Relaxed point defects in AlNbCl8 (C2/m)

Each is one defect in a periodic cell, named by the atoms that it adds and removes. Nearby atoms may have rearranged, and its site needn't be the most stable one. Unless it was free, the lattice is the bulk crystal's, which may come from another functional.

One Cl vacancy (Al6Cl47Nb6, charge -1), relaxed in r2SCAN+rVV10:
59
Lattice="0.4729 -7.5947 -8.1711 -8.0605 3.7974 -8.4161 9.0064 3.7974 -7.926" pbc="T T T"
Cl 3.674 -0.008 -20.698
Cl -0.999 0.064 -20.208
Cl 1.501 2.047 -18.586
Cl 1.476 -2.022 -18.52
Cl -3.574 -1.602 -18.499
Al -2.142 0.068 -18.448
Cl 4.987 -2.156 -18.104
Cl -1.028 0.043 -16.674
Cl -1.589 -3.6 -16.566
Cl -1.087 3.838 -16.62
Cl -5.163 -3.687 -16.191
Cl 2.95 3.801 -16.053
Cl 2.993 -3.781 -16.019
Cl 2.845 0.024 -16.02
Cl -3.072 2.172 -14.579
Al -4.089 -4.129 -14.439
Nb -1.128 -3.918 -14.313
Cl 5.452 -1.646 -14.306
Al 4.013 0.02 -14.28
Cl 5.47 1.681 -14.317
Nb -1.005 3.823 -14.297
Cl 0.316 -2.138 -14.202
Nb 7.54 0.021 -14.078
Cl 0.396 2.065 -14.123
Cl 0.433 5.558 -14.102
Cl 8.988 -1.711 -13.904
Cl -5.427 0.004 -12.675
Cl 3.02 -3.76 -12.497
Cl 2.917 0.045 -12.494
Cl 3.061 3.769 -12.388
Cl -1.619 -0.015 -12.156
Cl -1.914 -3.616 -12.144
Cl -1.671 3.819 -12.072
Cl 6.888 0.012 -11.847
Cl -7.494 1.776 -10.62
Nb -6.099 0.007 -10.45
Cl 0.987 -5.531 -10.392
Cl 0.94 -2.058 -10.439
Nb 2.4 -3.77 -10.264
Al -2.589 -0.023 -10.301
Cl 0.949 2.094 -10.33
Cl -4.057 -1.661 -10.154
Cl -4.026 1.643 -10.183
Nb 2.407 3.811 -10.159
Cl 4.47 -2.074 -10.035
Cl 4.466 2.116 -9.901
Al 5.936 3.756 -9.895
Cl -1.328 -0.044 -8.634
Cl -1.59 -3.798 -8.47
Cl 7.077 3.789 -8.137
Cl 2.561 -3.763 -7.945
Cl 2.365 0.009 -7.862
Cl -3.424 1.629 -6.298
Al 3.529 0.025 -6.122
Cl 4.982 1.685 -6.133
Cl -0.053 -2.024 -5.985
Cl -0.169 1.892 -6.012
Cl 2.457 0.003 -4.322
Cl -1.919 -0.097 -3.715

One Al vacancy (Al5Cl48Nb6, charge -3), relaxed in r2SCAN+rVV10:
59
Lattice="0.4729 -7.5947 -8.1711 -8.0605 3.7974 -8.4161 9.0064 3.7974 -7.926" pbc="T T T"
Cl 2.711 -0.008 -20.53
Cl -1.1 -0.046 -20.185
Cl 1.476 -2.021 -18.626
Cl 1.519 2.11 -18.534
Cl 4.943 -2.109 -18.263
Al -2.115 -0.016 -18.349
Cl -3.539 -1.684 -18.218
Cl -0.864 0.078 -16.677
Cl -1.061 3.843 -16.68
Cl -6.167 -3.749 -16.372
Cl 3.009 -3.719 -16.1
Cl 2.904 0.016 -16.026
Cl 3.066 3.769 -16.011
Cl -3.005 2.177 -14.592
Cl -2.983 -2.119 -14.52
Nb -0.922 3.902 -14.352
Nb -1.357 -3.802 -14.348
Cl 5.475 -1.699 -14.305
Al 4.056 -0.012 -14.279
Cl 5.526 1.616 -14.291
Cl 0.48 2.144 -14.156
Cl 0.441 5.659 -14.23
Cl 0.348 -2.14 -14.127
Nb 7.615 -0.1 -14.065
Cl 8.965 -1.865 -13.938
Cl -5.42 0.071 -12.648
Cl 2.973 -0.01 -12.487
Cl 3.05 3.818 -12.48
Cl 3.131 -3.913 -12.374
Cl -1.62 3.888 -12.135
Cl -1.608 -3.835 -11.972
Cl -1.489 0.102 -12.023
Cl 6.939 -0.072 -11.83
Cl -7.446 1.804 -10.523
Cl 1.018 -2.124 -10.393
Nb -6.067 0.037 -10.408
Cl 1 2.067 -10.409
Cl -4.006 -1.656 -10.262
Cl 1.068 -5.631 -10.249
Nb 2.429 -3.877 -10.158
Al -2.556 0.004 -10.224
Nb 2.389 3.851 -10.246
Cl -3.985 1.673 -10.091
Cl 4.462 2.133 -9.999
Al 5.891 3.804 -10.047
Cl 4.509 -2.149 -9.928
Cl -1.517 3.821 -8.554
Cl -1.559 -3.848 -8.454
Cl -1.355 -0.112 -8.514
Cl 6.965 3.836 -8.256
Cl 2.528 -3.796 -7.836
Cl 2.398 -0.01 -7.85
Cl -3.456 2.116 -6.387
Cl 5.003 1.695 -6.208
Al 3.585 0.006 -6.125
Cl 0.018 -2.143 -5.953
Cl -0.127 2.123 -5.999
Cl 2.544 -0.007 -4.31
Cl -1.942 -0.074 -3.848

One interstitial Cl atom (Al6Cl49Nb6, charge +1), relaxed in r2SCAN+rVV10:
61
Lattice="0.4729 -7.5947 -8.1711 -8.0605 3.7974 -8.4161 9.0064 3.7974 -7.926" pbc="T T T"
Cl 3.385 -0.12 -20.656
Cl -1.013 0.039 -20.195
Cl 1.458 2.027 -18.596
Cl 1.546 -2.065 -18.512
Cl -3.579 -1.654 -18.441
Al -2.151 0.032 -18.437
Cl 4.965 -2.181 -18.064
Cl -1.057 0.044 -16.651
Cl -1.114 3.813 -16.61
Cl -0.788 -3.6 -16.455
Cl -5.834 -3.845 -16.318
Cl 2.917 3.774 -16.079
Cl 3.001 0.141 -16.032
Cl 1.425 -1.245 -14.929
Al -4.69 -3.816 -14.587
Cl -3.14 -2.283 -14.607
Cl -3.111 2.17 -14.562
Cl 5.57 1.729 -14.385
Nb -1.26 -4.165 -14.294
Cl 5.479 -1.641 -14.328
Nb -1.045 3.816 -14.291
Al 4.169 0.085 -14.167
Nb 7.623 -0.004 -14.09
Cl 0.374 2.07 -14.106
Cl 0.362 5.562 -14.099
Cl 8.997 -1.764 -13.877
Cl 0.114 -2.287 -13.554
Cl -5.451 -0.006 -12.681
Cl 2.989 -3.779 -12.438
Cl 3.06 0.15 -12.41
Cl 3.115 3.767 -12.415
Cl -1.626 0.05 -12.082
Cl -1.696 3.806 -12.059
Cl -1.809 -3.967 -12.049
Cl 6.894 0.024 -11.893
Cl -7.573 1.731 -10.672
Nb -6.165 -0.003 -10.478
Cl 0.989 -5.544 -10.358
Cl 0.982 2.029 -10.422
Cl 1.002 -2.042 -10.268
Al -2.651 0.013 -10.26
Nb 2.409 -3.803 -10.184
Cl -4.078 -1.668 -10.207
Cl -4.106 1.666 -10.178
Nb 2.435 3.73 -10.197
Cl 4.446 -2.12 -9.994
Cl 4.496 2.097 -9.916
Al 5.946 3.754 -9.93
Cl -1.432 0.009 -8.553
Cl -1.534 -3.838 -8.471
Cl 7.138 3.782 -8.214
Cl 2.58 -3.852 -7.871
Cl 2.513 3.659 -7.881
Cl 2.316 0.02 -7.838
Cl -3.675 2.024 -6.557
Al 3.5 0.029 -6.106
Cl 4.959 1.683 -6.127
Cl 0.016 -2.056 -6.002
Cl -0.235 1.794 -5.935
Cl 2.401 0.022 -4.317
Cl -2.013 -0.059 -3.824

One interstitial Cl atom (Al6Cl49Nb6, charge -1), relaxed in r2SCAN+rVV10:
61
Lattice="0.4729 -7.5947 -8.1711 -8.0605 3.7974 -8.4161 9.0064 3.7974 -7.926" pbc="T T T"
Cl 3.718 -0.345 -20.451
Cl -0.92 -0.198 -20.118
Cl 1.746 2.339 -18.851
Cl 1.495 -2.116 -18.539
Al -2.095 -0.015 -18.392
Cl -3.582 -1.626 -18.306
Cl 4.994 -2.285 -18.093
Cl -0.986 3.801 -16.662
Cl -0.992 0.087 -16.622
Cl 2.654 0.101 -16.181
Cl 2.969 -3.895 -16.064
Cl 2.909 3.731 -15.908
Cl -3.049 2.218 -14.672
Cl -2.874 -2.229 -14.511
Cl 5.111 -1.687 -14.41
Al 3.775 0.053 -14.42
Cl 5.329 1.627 -14.403
Nb -1.02 -4.116 -14.266
Al -4.884 -3.099 -14.313
Nb -0.973 3.825 -14.338
Cl -5.945 -1.273 -14.155
Cl 0.37 -2.236 -14.128
Nb 7.26 -0.15 -14.138
Cl 0.364 2.036 -14.104
Cl 0.467 5.541 -14.119
Cl 8.317 -2.099 -13.999
Cl 3.144 -3.882 -12.551
Cl 2.735 0.105 -12.606
Cl 3.091 3.732 -12.418
Cl -4.976 0.776 -12.263
Cl -1.707 3.829 -12.138
Cl -1.511 -3.91 -11.974
Cl 6.658 -0.041 -11.896
Cl -1.526 0.158 -11.901
Cl 1.007 -2.033 -10.688
Nb 2.458 -3.71 -10.351
Cl -7.435 1.947 -10.406
Cl 0.998 1.99 -10.402
Cl 1.091 -5.506 -10.276
Cl 4.606 -2.099 -10.262
Nb -5.947 0.261 -10.27
Nb 2.414 3.725 -10.204
Cl -3.996 -1.595 -10.14
Al 5.944 3.639 -10.057
Al -2.453 -0.037 -10.027
Cl 4.462 2.012 -9.972
Cl -3.806 1.634 -9.537
Cl -1.775 -3.881 -8.532
Cl -1.134 -0.303 -8.423
Cl -1.399 3.653 -8.445
Cl 7.142 3.658 -8.341
Cl 2.639 -3.316 -8.116
Cl 2.377 0.057 -7.882
Cl -6.024 3.576 -7.923
Cl 5.064 1.724 -6.258
Cl -3.291 2 -6.277
Al 3.58 0.097 -6.173
Cl -0.062 -2.455 -5.969
Cl 0.109 1.89 -5.887
Cl 2.571 0.151 -4.339
Cl -1.971 -0.209 -3.911

One interstitial Al atom (Al7Cl48Nb6, charge +3), loosely relaxed in r2SCAN+rVV10:
61
Lattice="0.4729 -7.5947 -8.1711 -8.0605 3.7974 -8.4161 9.0064 3.7974 -7.926" pbc="T T T"
Cl 3.23 0.091 -20.686
Cl -1.221 0.079 -20.2
Cl 1.54 -2.067 -18.581
Cl 1.486 2.057 -18.506
Cl -3.667 -1.669 -18.356
Al -2.086 -0.116 -18.319
Cl 5.07 -1.982 -18.027
Cl -0.927 -0.017 -16.614
Cl -1.102 3.758 -16.584
Cl 7.87 -3.575 -16.436
Cl -5.998 -3.576 -16.254
Cl 3.059 -3.727 -16.013
Cl 2.787 0.004 -16.025
Cl 3.034 3.798 -16.04
Cl -3.196 -1.987 -14.651
Al -4.603 -3.616 -14.465
Cl 5.583 1.595 -14.509
Cl -3.081 2.112 -14.501
Nb -1.088 -3.756 -14.435
Cl 5.546 -1.631 -14.377
Al 3.977 -0.06 -14.339
Nb -1.002 3.761 -14.256
Cl 0.343 -2.044 -14.173
Cl 0.436 2.046 -14.068
Cl 0.378 5.545 -14.09
Nb 7.402 0.13 -13.904
Cl 8.902 -1.795 -13.829
Cl -5.507 0.005 -12.686
Cl 2.957 -3.92 -12.565
Cl 3.175 0.032 -12.42
Cl 3.317 3.792 -12.312
Cl -1.826 -3.8 -12.235
Cl -1.41 -0.047 -11.997
Cl -1.677 3.792 -12.044
Cl 6.962 -0.066 -11.725
Cl -7.499 1.759 -10.597
Cl 1.012 -5.595 -10.446
Nb 2.543 -3.697 -10.384
Cl 1.082 -2.024 -10.446
Nb -6.086 -0.004 -10.431
Al -2.565 -0.024 -10.25
Cl 1.138 2.046 -10.338
Cl -4.04 -1.676 -10.24
Cl -4.018 1.64 -10.247
Nb 2.489 3.817 -10.152
Al 6.001 3.988 -10.046
Cl 4.363 -2.249 -9.746
Cl 4.728 2.265 -9.739
Cl -1.682 3.899 -8.563
Cl -1.153 -4.038 -8.456
Cl -1.431 -0.082 -8.477
Al 0.468 -5.684 -8.171
Cl 2.094 -4.054 -7.901
Cl 2.375 -0.086 -7.874
Cl -3.767 2.279 -6.611
Al 3.532 -0.023 -6.116
Cl 4.973 1.643 -6.126
Cl -0.188 2.072 -6.118
Cl -0.115 -2.026 -5.922
Cl 2.367 0.019 -4.363
Cl -1.856 0.106 -3.853

One interstitial Al atom (Al7Cl48Nb6, charge +2, atomic moments summing to 0.9 μB), relaxed in r2SCAN+rVV10:
61
Lattice="0.4729 -7.5947 -8.1711 -8.0605 3.7974 -8.4161 9.0064 3.7974 -7.926" pbc="T T T"
Cl 3.273 0.07 -20.675
Cl -1.154 0.026 -20.201
Cl 1.547 -2.061 -18.574
Cl 1.491 2.042 -18.501
Cl -3.648 -1.664 -18.354
Al -2.107 -0.073 -18.35
Cl 5.063 -1.995 -18.019
Cl -0.922 -0.019 -16.644
Cl -1.092 3.764 -16.573
Cl 7.866 -3.604 -16.443
Cl -5.992 -3.603 -16.252
Cl 3.049 -3.738 -16.014
Cl 2.773 -0.012 -15.991
Cl 3.028 3.803 -16.044
Cl -3.194 -1.996 -14.663
Al -4.605 -3.625 -14.487
Cl 5.535 1.611 -14.497
Cl -3.074 2.116 -14.5
Nb -1.082 -3.75 -14.434
Cl 5.521 -1.64 -14.367
Al 3.993 -0.036 -14.31
Nb -0.999 3.756 -14.252
Cl 0.335 -2.033 -14.174
Cl 0.434 2.035 -14.071
Cl 0.393 5.53 -14.077
Nb 7.413 0.112 -13.918
Cl 8.903 -1.83 -13.847
Cl -5.493 -0.008 -12.681
Cl 2.993 -3.867 -12.582
Cl 3.116 0.043 -12.421
Cl 3.308 3.797 -12.317
Cl -1.836 -3.795 -12.241
Cl -1.451 -0.029 -12.022
Cl -1.662 3.777 -12.034
Cl 6.918 -0.04 -11.705
Cl -7.506 1.743 -10.609
Cl 1.014 -5.623 -10.432
Nb 2.525 -3.697 -10.364
Cl 1.058 -2.014 -10.447
Nb -6.094 -0.015 -10.437
Al -2.573 -0.013 -10.255
Cl -4.031 1.646 -10.25
Cl 1.134 2.05 -10.345
Cl -4.037 -1.672 -10.23
Nb 2.494 3.816 -10.149
Al 6.007 3.977 -10.035
Cl 4.413 -2.216 -9.78
Cl 4.711 2.263 -9.741
Cl -1.669 3.895 -8.565
Cl -1.173 -4.051 -8.479
Cl -1.432 -0.041 -8.494
Al 0.464 -5.656 -8.176
Cl 2.106 -4.06 -7.878
Cl 2.395 -0.044 -7.866
Cl -3.756 2.274 -6.62
Al 3.535 -0.016 -6.103
Cl 4.993 1.639 -6.103
Cl -0.182 2.081 -6.112
Cl -0.108 -2.019 -5.918
Cl 2.392 -0.003 -4.343
Cl -1.891 0.108 -3.866

One interstitial Nb atom (Al6Cl48Nb7, charge +5), loosely relaxed in r2SCAN+rVV10:
61
Lattice="0.4729 -7.5947 -8.1711 -8.0605 3.7974 -8.4161 9.0064 3.7974 -7.926" pbc="T T T"
Cl 3.272 0.04 -20.553
Cl -1.174 0.099 -20.234
Cl 1.468 -2.142 -18.707
Cl -3.642 -1.64 -18.358
Cl 1.479 2.078 -18.417
Al -2.01 -0.13 -18.35
Cl 4.889 -2.176 -18.094
Cl -1.237 3.766 -16.661
Cl -0.89 -0.108 -16.618
Cl -5.932 -3.649 -16.126
Cl 2.814 -0.116 -16.062
Cl 2.783 -3.83 -15.963
Cl 3.132 3.802 -16.001
Nb -1.003 -3.782 -14.581
Cl -3.027 -2.068 -14.548
Cl 5.569 1.609 -14.543
Cl -3.145 2.126 -14.499
Cl 5.615 -1.636 -14.395
Al 3.984 -0.12 -14.363
Nb -1.056 3.755 -14.339
Cl 0.389 2.042 -14.191
Cl 0.352 5.537 -14.216
Cl 0.357 -2.087 -14.072
Nb 7.386 0.211 -13.923
Cl 8.976 -1.757 -13.749
Al -3.781 -3.665 -13.265
Cl -5.527 -0.011 -12.648
Cl 2.999 -3.82 -12.526
Cl 3.204 0.001 -12.441
Cl 3.34 3.748 -12.426
Cl -1.907 -3.817 -12.095
Cl -1.666 3.81 -12.103
Cl -1.391 -0.056 -12.002
Cl 7.004 -0.006 -11.742
Al 5.149 3.772 -11.152
Cl 1.042 -5.551 -10.509
Cl -7.495 1.77 -10.518
Cl 1.015 1.987 -10.51
Nb -6.082 0.007 -10.383
Nb 2.661 -3.577 -10.338
Cl 1.106 -1.994 -10.341
Al -2.548 0.003 -10.255
Cl -4.003 1.66 -10.254
Cl -4.01 -1.673 -10.228
Nb 2.306 3.724 -10.031
Cl 4.441 2.172 -9.851
Cl 4.46 -2.183 -9.738
Cl -1.52 3.82 -8.642
Cl -1.146 -4.033 -8.454
Cl -1.418 -0.025 -8.471
Cl 7.389 3.965 -8.369
Nb 0.507 -5.976 -8.169
Cl 2.186 -4.055 -7.89
Cl 2.307 -0.033 -7.846
Cl -3.601 2.295 -6.442
Al 3.484 0.008 -6.092
Cl 4.922 1.675 -6.137
Cl -0.058 -2.021 -5.998
Cl -0.178 2.05 -5.976
Cl 2.32 0.049 -4.333
Cl -1.928 -0.038 -3.95

One interstitial Nb atom (Al6Cl48Nb7, charge +4, atomic moments summing to 0.9 μB), loosely relaxed in r2SCAN+rVV10:
61
Lattice="0.4729 -7.5947 -8.1711 -8.0605 3.7974 -8.4161 9.0064 3.7974 -7.926" pbc="T T T"
Cl 3.282 0.035 -20.507
Cl -1.109 0.083 -20.208
Cl 1.471 -2.158 -18.706
Cl -3.601 -1.635 -18.372
Cl 1.488 2.08 -18.407
Al -2.026 -0.081 -18.348
Cl 4.894 -2.201 -18.063
Cl -0.877 -0.093 -16.623
Cl -1.205 3.784 -16.645
Cl -5.926 -3.719 -16.178
Cl 2.796 -0.121 -16.06
Cl 2.776 -3.842 -15.961
Cl 3.111 3.84 -16.003
Nb -1.005 -3.773 -14.57
Cl -3.041 -2.064 -14.572
Cl 5.551 1.596 -14.546
Cl -3.133 2.133 -14.515
Cl 5.564 -1.658 -14.377
Al 3.995 -0.096 -14.37
Nb -1.046 3.761 -14.328
Cl 0.39 2.037 -14.184
Cl 0.373 5.521 -14.181
Cl 0.347 -2.072 -14.062
Nb 7.398 0.159 -13.924
Cl 8.954 -1.765 -13.755
Al -3.804 -3.662 -13.302
Cl -5.505 -0.021 -12.641
Cl 3.003 -3.83 -12.549
Cl 3.144 0.022 -12.472
Cl 3.361 3.739 -12.405
Cl -1.933 -3.794 -12.112
Cl -1.662 3.791 -12.093
Cl -1.434 -0.025 -12.02
Cl 6.974 -0.018 -11.732
Al 5.176 3.755 -11.12
Cl -7.514 1.761 -10.558
Cl 1.051 -5.543 -10.512
Cl 1.027 1.979 -10.514
Nb -6.089 0.021 -10.389
Nb 2.638 -3.608 -10.348
Cl 1.121 -1.964 -10.344
Al -2.557 0.033 -10.251
Cl -4.019 1.685 -10.253
Cl -4.004 -1.648 -10.194
Nb 2.317 3.716 -10.029
Cl 4.478 -2.175 -9.77
Cl 4.448 2.15 -9.839
Cl -1.511 3.828 -8.634
Cl -1.19 -4.06 -8.458
Cl -1.412 0.047 -8.483
Cl 7.371 3.89 -8.337
Nb 0.499 -5.995 -8.174
Cl 2.204 -4.071 -7.904
Cl 2.328 0.017 -7.843
Cl -3.601 2.295 -6.459
Al 3.495 0.014 -6.089
Cl 4.949 1.674 -6.119
Cl -0.079 -2.013 -6.009
Cl -0.176 2.066 -5.959
Cl 2.35 0.035 -4.324
Cl -1.933 -0.035 -3.985

Cl in place of one Al atom (Al5Cl49Nb6, charge +2), loosely relaxed in r2SCAN+rVV10:
60
Lattice="0.4729 -7.5947 -8.1711 -8.0605 3.7974 -8.4161 9.0064 3.7974 -7.926" pbc="T T T"
Cl 2.702 0.674 -20.37
Cl -0.98 -0.035 -20.105
Cl 1.581 -2.005 -18.676
Cl 1.806 1.879 -18.693
Al -2.152 -0.122 -18.392
Cl 5.056 -2.045 -18.342
Cl -3.472 -1.847 -18.194
Cl -1.082 3.701 -16.672
Cl -0.948 -0.065 -16.606
Cl 3.134 -3.742 -16.225
Cl 2.763 3.635 -16.114
Cl -5.886 -3.592 -15.901
Cl 2.703 -0.053 -15.901
Cl -2.199 -1.417 -14.845
Nb -0.799 -4.02 -14.624
Cl -3.1 2.091 -14.616
Nb -1.09 3.755 -14.343
Cl -5.468 -4.436 -14.15
Cl 5.333 -1.722 -14.215
Cl 5.301 1.598 -14.165
Cl 0.219 5.583 -14.181
Al 3.859 -0.102 -14.148
Nb 7.366 0.006 -14.055
Cl 0.378 2.063 -14.084
Cl 8.704 -1.807 -14.018
Cl 0.517 -2.454 -13.606
Cl -2.694 -2.66 -13.223
Cl -5.296 0.04 -12.654
Cl 3.111 3.908 -12.625
Cl 2.799 -0.157 -12.341
Cl 3.057 -4.079 -12.218
Cl -1.764 3.79 -12.118
Cl -1.467 0.195 -11.929
Cl 6.87 -0.047 -11.784
Cl -7.507 1.702 -10.688
Cl 1.109 2.098 -10.527
Nb -5.913 0.16 -10.443
Nb 2.524 3.828 -10.358
Cl 0.876 -2.391 -10.205
Cl 4.566 2.211 -10.213
Cl -3.948 -1.605 -10.088
Al -2.451 0.001 -10.109
Al 6.02 3.872 -10.105
Cl 1.211 -5.912 -9.991
Nb 2.433 -3.989 -9.998
Cl -4.014 1.68 -9.983
Cl 4.437 -2.301 -9.873
Cl -1.121 3.858 -8.667
Cl -1.821 -3.778 -8.444
Cl -1.271 -0.036 -8.408
Cl 7.034 3.785 -8.275
Cl 2.358 -0.076 -7.986
Cl 2.613 -3.893 -7.688
Cl 4.92 1.612 -6.25
Cl -3.008 2.079 -6.349
Al 3.484 -0.049 -6.221
Cl 0.242 1.971 -6.114
Cl -0.127 -2.131 -5.988
Cl 2.408 -0.091 -4.414
Cl -1.737 0.106 -3.865

Cl in place of one Al atom (Al5Cl49Nb6, charge -2), relaxed in r2SCAN+rVV10:
60
Lattice="0.4729 -7.5947 -8.1711 -8.0605 3.7974 -8.4161 9.0064 3.7974 -7.926" pbc="T T T"
Cl 3.065 -0.094 -20.439
Cl -1.048 0.014 -20.214
Cl 1.454 -2.109 -18.477
Cl 1.528 1.986 -18.537
Al -2.075 0.034 -18.38
Cl -3.52 -1.61 -18.326
Cl 4.969 -2.155 -18.112
Cl -0.831 0.061 -16.704
Cl -1.053 3.762 -16.593
Cl 2.971 3.788 -16.054
Cl 3.029 -3.819 -16.014
Cl 2.862 0.022 -16.031
Cl -5.831 -3.829 -14.797
Cl -3.082 2.074 -14.585
Cl -2.869 -2.059 -14.547
Nb -1.277 -3.771 -14.33
Cl 5.473 -1.631 -14.328
Al 4.026 0.029 -14.297
Cl 5.485 1.684 -14.343
Nb -1.012 3.723 -14.267
Cl 0.443 -2.122 -14.153
Cl 0.398 1.981 -14.08
Nb 7.548 0.03 -14.034
Cl 0.357 5.474 -14.024
Cl 8.902 -1.732 -13.786
Cl -5.389 -0.101 -12.679
Cl 3.255 -3.753 -12.451
Cl 2.987 0.068 -12.483
Cl 3.061 3.803 -12.38
Cl -1.73 3.712 -12.064
Cl -1.57 -3.736 -11.957
Cl -1.459 0.009 -11.976
Cl 6.82 0.036 -11.821
Cl -7.531 1.622 -10.721
Cl 1.01 -5.426 -10.595
Cl 1.103 -1.991 -10.478
Nb -6.072 -0.066 -10.457
Nb 2.465 -3.771 -10.275
Cl 1.041 2 -10.327
Cl -4.006 -1.72 -10.18
Al -2.547 -0.061 -10.192
Cl -4.02 1.576 -10.155
Nb 2.415 3.778 -10.149
Cl 4.548 -2.093 -9.897
Cl 4.513 2.116 -9.92
Al 5.952 3.79 -9.947
Cl -6.211 3.835 -8.855
Cl -1.372 -0.082 -8.463
Cl -1.496 3.78 -8.537
Cl -1.502 -3.794 -8.422
Cl 7.086 3.786 -8.182
Cl 2.452 -3.835 -7.951
Cl 2.342 -0.063 -7.811
Cl -3.355 2.123 -6.315
Al 3.526 -0.064 -6.088
Cl 4.98 1.592 -6.147
Cl -0.042 2.162 -5.95
Cl -0.039 -2.037 -5.893
Cl 2.513 -0.077 -4.258
Cl -1.94 -0.031 -3.786

Cl in place of one Al atom (Al5Cl49Nb6, charge +1, atomic moments summing to 0.8 μB), loosely relaxed in r2SCAN+rVV10:
60
Lattice="0.4729 -7.5947 -8.1711 -8.0605 3.7974 -8.4161 9.0064 3.7974 -7.926" pbc="T T T"
Cl 3.621 0.008 -20.392
Cl -1.033 0.089 -20.422
Cl 1.527 -2.121 -18.599
Al -2.112 0.155 -18.647
Cl 1.496 2.054 -18.631
Cl -3.432 -1.578 -18.432
Cl 5.041 -2.262 -18.075
Cl -0.715 0.366 -17.013
Cl -5.745 -3.709 -16.632
Cl -1.129 3.798 -16.532
Cl 2.798 -0.031 -16.07
Cl 2.957 -3.803 -16.041
Cl 2.92 3.769 -16.026
Cl -1.951 -1 -15.383
Cl -5.635 -4.274 -14.572
Cl -3.13 2.068 -14.498
Nb -0.95 -4.234 -14.401
Cl 5.441 -1.659 -14.367
Al 3.961 -0.025 -14.324
Cl 5.417 1.636 -14.306
Cl -2.919 -2.438 -14.187
Nb -1.078 3.682 -14.216
Nb 7.504 -0.002 -14.099
Cl 0.324 1.924 -14.081
Cl 8.975 -1.708 -13.956
Cl 0.323 5.412 -13.957
Cl 0.228 -2.595 -13.413
Cl -5.386 -0.01 -12.633
Cl 2.849 -0.068 -12.545
Cl 3.117 -3.778 -12.384
Cl 3.158 3.724 -12.405
Cl -1.726 3.672 -11.981
Cl -1.496 -0.056 -11.901
Cl 6.873 -0.05 -11.868
Cl -7.503 1.735 -10.602
Cl 0.98 -5.475 -10.409
Nb -6.107 -0.014 -10.423
Cl 1.055 1.973 -10.377
Nb 2.448 -3.779 -10.163
Cl 1.068 -2.009 -10.209
Nb 2.461 3.719 -10.191
Cl -4.063 -1.687 -10.099
Al -2.609 -0.035 -10.127
Cl -4.05 1.634 -10.108
Cl 4.484 -2.05 -9.959
Cl 4.468 2.026 -9.857
Al 5.978 3.631 -9.808
Cl -1.607 -3.783 -8.495
Cl -1.518 3.571 -8.456
Cl -1.474 -0.006 -8.367
Cl 7.068 3.682 -8.026
Cl 2.631 -3.916 -7.864
Cl 2.352 -0.058 -7.772
Cl -0.108 -2.044 -5.982
Al 3.493 -0.058 -6.015
Cl 4.946 1.589 -6.025
Cl 0.158 1.791 -5.982
Cl -3.052 2.174 -5.261
Cl 2.425 -0.07 -4.211
Cl -1.836 -0.271 -3.607

Cl in place of one Al atom (Al5Cl49Nb6, charge -1, atomic moments summing to 0.8 μB), relaxed in r2SCAN+rVV10:
60
Lattice="0.4729 -7.5947 -8.1711 -8.0605 3.7974 -8.4161 9.0064 3.7974 -7.926" pbc="T T T"
Cl 3.331 -0.076 -20.388
Cl -1.034 0.019 -20.218
Cl 1.449 -2.104 -18.458
Cl 1.519 1.98 -18.546
Cl -3.54 -1.623 -18.365
Al -2.087 0.027 -18.399
Cl 4.956 -2.152 -18.062
Cl -0.866 0.049 -16.703
Cl -1.072 3.762 -16.597
Cl 2.952 3.801 -16.07
Cl 3.002 -3.834 -15.996
Cl 2.848 0.028 -16.013
Cl -5.456 -4.038 -14.643
Cl -2.868 -2.033 -14.573
Cl -3.086 2.086 -14.573
Nb -1.227 -3.685 -14.348
Cl 5.477 -1.626 -14.328
Al 4.025 0.033 -14.283
Cl 5.489 1.686 -14.331
Nb -1.024 3.721 -14.274
Cl 0.49 -2.122 -14.153
Nb 7.546 0.032 -14.055
Cl 0.39 1.983 -14.091
Cl 0.363 5.481 -14.059
Cl 8.956 -1.719 -13.853
Cl -5.397 -0.096 -12.684
Cl 3.194 -3.764 -12.47
Cl 2.979 0.064 -12.472
Cl 3.072 3.808 -12.36
Cl -1.708 3.722 -12.062
Cl -1.621 -3.736 -12.008
Cl -1.488 -0.002 -12.003
Cl 6.856 0.011 -11.836
Cl -7.541 1.634 -10.732
Cl 0.997 -5.458 -10.568
Cl 1.079 -2.002 -10.471
Nb -6.085 -0.062 -10.466
Nb 2.447 -3.774 -10.281
Cl 1.033 2.002 -10.323
Cl -4.023 -1.702 -10.161
Al -2.561 -0.046 -10.21
Cl -4.042 1.594 -10.179
Nb 2.41 3.77 -10.131
Cl 4.524 -2.111 -9.927
Cl 4.504 2.123 -9.899
Al 5.945 3.795 -9.94
Cl -6.248 3.783 -8.633
Cl -1.38 -0.056 -8.487
Cl -1.517 3.813 -8.542
Cl -1.519 -3.786 -8.442
Cl 7.11 3.794 -8.194
Cl 2.468 -3.832 -7.958
Cl 2.336 -0.055 -7.814
Cl -3.414 2.14 -6.383
Al 3.517 -0.048 -6.09
Cl 4.978 1.601 -6.133
Cl -0.173 2.108 -5.979
Cl -0.067 -2.015 -5.925
Cl 2.483 -0.062 -4.269
Cl -1.98 -0.01 -3.801
